Relaxed structures: PtO2 on SnS2

In the stack, the two sheets are strained by up to about 3% to share a cell.

The stack (O8Pt4S6Sn3), relaxed in r2SCAN+rVV10:
21
Lattice="6.2836 0 0 -3.1418 5.4418 0 0 0 21.8049" pbc="T T F"
S 2.094 0.001 6.991
S 5.236 1.812 6.989
S 2.095 3.628 6.991
Sn 0 0.001 8.467
Sn 3.142 1.813 8.467
Sn 0 3.627 8.468
S 1.044 1.817 9.944
S -2.089 3.627 9.939
S 1.046 5.439 9.945
O 1.885 1.074 12.925
O 5.024 1.08 12.922
O 0.309 3.797 12.92
O 3.447 3.799 12.929
Pt 0.31 0.171 13.857
Pt 3.453 0.17 13.855
Pt -1.261 2.891 13.856
Pt 1.88 2.891 13.856
O 0.309 1.984 14.79
O 3.452 1.984 14.791
O -1.26 4.706 14.79
O 1.882 4.704 14.79
